Relaxed structures: Fm-3m TiC(100) on P63mc BeO(10-10)

6 cells of TiC(100) on 5 of BeO(10-10), with [001] along [0001]; the film is strained by +3.6% and +0.9% in the plane and −0.9% along its normal. The learned potential PET-MAD placed the film on the substrate, for up to three pairs of terminations. DFT then relaxed up to 6 Å on each side of the interface, with the rest of the substrate held and the rest of the film rigid, and the same atoms of each slab alone.

The interface (70 Be, 36 C, 70 O and 36 Ti atoms), relaxed in r2SCAN+rVV10:
212
Lattice="0 4.3662 0 -13.4435 0 0 0 0 40.96" pbc="T T F"
O -10.756 2.743 6.672
O -8.067 2.743 6.672
O -5.379 2.743 6.672
O -2.69 2.743 6.672
O -0.001 2.743 6.672
Be -10.756 4.226 6.894
Be -8.068 4.226 6.894
Be -5.379 4.226 6.894
Be -2.69 4.226 6.894
Be -0.002 4.226 6.894
Be -12.1 2.197 7.306
Be -9.411 2.197 7.306
Be -6.722 2.197 7.306
Be -4.034 2.197 7.306
Be -1.345 2.197 7.306
O -12.101 0.538 7.372
O -9.412 0.538 7.372
O -6.724 0.538 7.372
O -4.035 0.538 7.372
O -1.346 0.538 7.372
O -12.1 2.722 8.964
O -9.412 2.722 8.964
O -6.723 2.722 8.964
O -4.034 2.722 8.964
O -1.345 2.722 8.964
Be -12.099 4.351 8.995
Be -9.41 4.351 8.995
Be -6.722 4.351 8.995
Be -4.033 4.351 8.995
Be -1.344 4.351 8.995
O -10.755 0.537 9.723
O -8.066 0.537 9.723
O -5.377 0.537 9.723
O -2.689 0.537 9.723
O 0 0.537 9.723
Be -10.755 2.193 9.716
Be -8.066 2.193 9.716
Be -5.378 2.193 9.716
Be -2.689 2.193 9.716
Be 0 2.193 9.716
Be -10.755 0 11.277
Be -8.066 0 11.277
Be -5.377 0 11.277
Be -2.689 0 11.277
Be 0 0 11.277
O -10.755 2.716 11.277
O -8.066 2.716 11.277
O -5.377 2.716 11.277
O -2.689 2.716 11.277
O 0 2.716 11.277
O -12.099 0.533 12.053
O -9.41 0.533 12.053
O -6.722 0.533 12.053
O -4.033 0.533 12.053
O -1.344 0.533 12.053
Be -12.099 2.183 12.053
Be -9.41 2.183 12.053
Be -6.722 2.183 12.053
Be -4.033 2.183 12.053
Be -1.344 2.183 12.053
Be -12.099 0 13.605
Be -9.41 0 13.605
Be -6.722 0 13.605
Be -4.033 0 13.605
Be -1.344 0 13.605
O -12.099 2.716 13.605
O -9.41 2.716 13.605
O -6.722 2.716 13.605
O -4.033 2.716 13.605
O -1.344 2.716 13.605
O -10.755 0.533 14.382
O -8.066 0.533 14.382
O -5.377 0.533 14.382
O -2.689 0.533 14.382
O 0 0.533 14.382
Be -10.755 2.183 14.382
Be -8.066 2.183 14.382
Be -5.377 2.183 14.382
Be -2.689 2.183 14.382
Be 0 2.183 14.382
Be -10.755 0 15.934
Be -8.066 0 15.934
Be -5.377 0 15.934
Be -2.689 0 15.934
Be 0 0 15.934
O -10.755 2.716 15.934
O -8.066 2.716 15.934
O -5.377 2.716 15.934
O -2.689 2.716 15.934
O 0 2.716 15.934
O -12.099 0.533 16.71
O -9.41 0.533 16.71
O -6.722 0.533 16.71
O -4.033 0.533 16.71
O -1.344 0.533 16.71
Be -12.099 2.183 16.71
Be -9.41 2.183 16.71
Be -6.722 2.183 16.71
Be -4.033 2.183 16.71
Be -1.344 2.183 16.71
Be -12.094 0.008 18.262
Be -9.41 0.008 18.257
Be -6.727 0.008 18.262
Be -4.009 0.005 18.277
Be -1.369 0.005 18.277
O -12.092 2.715 18.271
O -9.411 2.723 18.262
O -6.729 2.715 18.271
O -4.001 2.716 18.28
O -1.377 2.716 18.28
O -10.733 0.537 19.02
O -8.088 0.537 19.021
O -5.36 0.539 18.981
O -0.018 0.539 18.981
Be -10.724 2.172 19.017
Be -8.098 2.172 19.017
Be -5.346 2.173 18.978
Be -0.032 2.173 18.978
O -2.689 0.526 19.111
Be -2.689 2.16 19.104
O -5.367 2.736 20.536
O -0.011 2.736 20.537
Be -13.44 0.014 20.561
Be -10.744 0.018 20.643
Be -8.078 0.018 20.643
Be -5.381 0.013 20.56
O -10.737 2.732 20.644
O -8.084 2.731 20.645
Be -2.689 0.007 20.796
Be -12.116 2.074 20.947
Be -6.705 2.073 20.949
O -2.689 2.705 20.85
O -12.111 0.599 21.157
O -6.71 0.598 21.157
O -9.411 0.539 21.41
O -4.119 0.542 21.378
O -1.259 0.542 21.379
Be -4.15 2.116 21.406
Be -1.228 2.116 21.409
Be -9.411 2.142 21.497
C -9.414 2.481 23.513
C -4.88 2.488 23.508
C -0.505 2.488 23.508
Ti -9.414 0.293 23.609
Ti -4.861 0.314 23.608
Ti -0.526 0.314 23.608
C -11.645 0.259 23.712
C -7.183 0.26 23.712
C -2.692 0.296 23.753
Ti -11.657 2.491 23.762
Ti -7.172 2.491 23.763
Ti -2.693 2.515 23.787
Ti -11.661 0.3 25.79
C -9.415 0.302 25.764
Ti -7.169 0.3 25.79
C -4.927 0.308 25.758
Ti -2.693 0.309 25.817
C -0.459 0.308 25.758
C -11.661 2.481 25.765
Ti -9.415 2.476 25.778
C -7.168 2.481 25.765
Ti -4.924 2.484 25.792
C -2.693 2.492 25.797
Ti -0.462 2.484 25.792
C -11.657 0.297 27.917
Ti -9.415 0.301 27.9
C -7.173 0.297 27.917
Ti -4.935 0.305 27.908
C -2.693 0.301 27.932
Ti -0.451 0.305 27.908
Ti -11.655 2.489 27.929
C -9.415 2.484 27.895
Ti -7.175 2.489 27.929
C -4.936 2.486 27.899
Ti -2.693 2.491 27.938
C -0.45 2.486 27.899
Ti -11.657 0.304 30.057
C -9.414 0.303 30.064
Ti -7.176 0.304 30.057
C -4.932 0.303 30.064
Ti -2.694 0.304 30.057
C -0.451 0.303 30.064
C -11.654 2.486 30.064
Ti -9.416 2.488 30.057
C -7.173 2.486 30.064
Ti -4.935 2.488 30.057
C -2.692 2.486 30.064
Ti -0.454 2.488 30.057
C -11.657 0.303 32.198
Ti -9.415 0.304 32.186
C -7.176 0.303 32.198
Ti -4.933 0.304 32.186
C -2.695 0.303 32.198
Ti -0.452 0.304 32.186
Ti -11.655 2.487 32.186
C -9.416 2.486 32.198
Ti -7.174 2.487 32.186
C -4.935 2.486 32.198
Ti -2.693 2.487 32.186
C -0.454 2.486 32.198
Ti -11.655 0.303 34.252
C -9.415 0.303 34.344
Ti -7.174 0.303 34.252
C -4.934 0.303 34.344
Ti -2.693 0.303 34.252
C -0.452 0.303 34.344
C -11.655 2.486 34.344
Ti -9.415 2.486 34.252
C -7.174 2.486 34.344
Ti -4.933 2.486 34.252
C -2.693 2.486 34.344
Ti -0.452 2.486 34.252

The strained slab of Fm-3m TiC(100) alone (36 C and 36 Ti atoms), relaxed in r2SCAN+rVV10:
72
Lattice="0 4.3662 0 -13.4435 0 0 0 0 24" pbc="T T F"
C -11.657 0.282 6.642
C -7.176 0.282 6.642
C -2.695 0.282 6.642
C -9.416 2.465 6.642
C -4.935 2.465 6.642
C -0.454 2.465 6.642
Ti -9.415 0.282 6.736
Ti -4.934 0.282 6.736
Ti -0.453 0.282 6.736
Ti -11.656 2.465 6.736
Ti -7.175 2.465 6.736
Ti -2.694 2.465 6.736
Ti -11.656 0.282 8.807
C -9.416 0.282 8.781
Ti -7.175 0.282 8.807
C -4.934 0.282 8.781
Ti -2.694 0.282 8.807
C -0.453 0.282 8.781
C -11.656 2.465 8.781
Ti -9.416 2.465 8.807
C -7.175 2.465 8.781
Ti -4.935 2.465 8.807
C -2.694 2.465 8.781
Ti -0.453 2.465 8.807
C -11.656 0.282 10.92
Ti -9.415 0.282 10.933
C -7.175 0.282 10.92
Ti -4.934 0.282 10.933
C -2.694 0.282 10.92
Ti -0.453 0.282 10.933
Ti -11.656 2.465 10.933
C -9.416 2.465 10.92
Ti -7.175 2.465 10.933
C -4.935 2.465 10.92
Ti -2.694 2.465 10.933
C -0.454 2.465 10.92
Ti -11.657 0.282 13.069
C -9.414 0.281 13.076
Ti -7.176 0.282 13.069
C -4.933 0.281 13.076
Ti -2.695 0.282 13.069
C -0.452 0.281 13.076
C -11.654 2.464 13.076
Ti -9.416 2.466 13.069
C -7.173 2.464 13.076
Ti -4.935 2.466 13.069
C -2.692 2.464 13.076
Ti -0.454 2.466 13.069
C -11.657 0.281 15.21
Ti -9.415 0.282 15.198
C -7.176 0.281 15.21
Ti -4.934 0.282 15.198
C -2.695 0.281 15.21
Ti -0.452 0.282 15.198
Ti -11.655 2.465 15.198
C -9.417 2.464 15.21
Ti -7.174 2.465 15.198
C -4.936 2.464 15.21
Ti -2.693 2.465 15.198
C -0.454 2.464 15.21
Ti -11.655 0.281 17.264
Ti -7.174 0.281 17.264
Ti -2.693 0.281 17.264
Ti -9.415 2.464 17.264
Ti -4.934 2.464 17.264
Ti -0.452 2.464 17.264
C -9.415 0.282 17.356
C -4.934 0.282 17.356
C -0.453 0.282 17.356
C -11.655 2.465 17.356
C -7.174 2.465 17.356
C -2.693 2.465 17.356
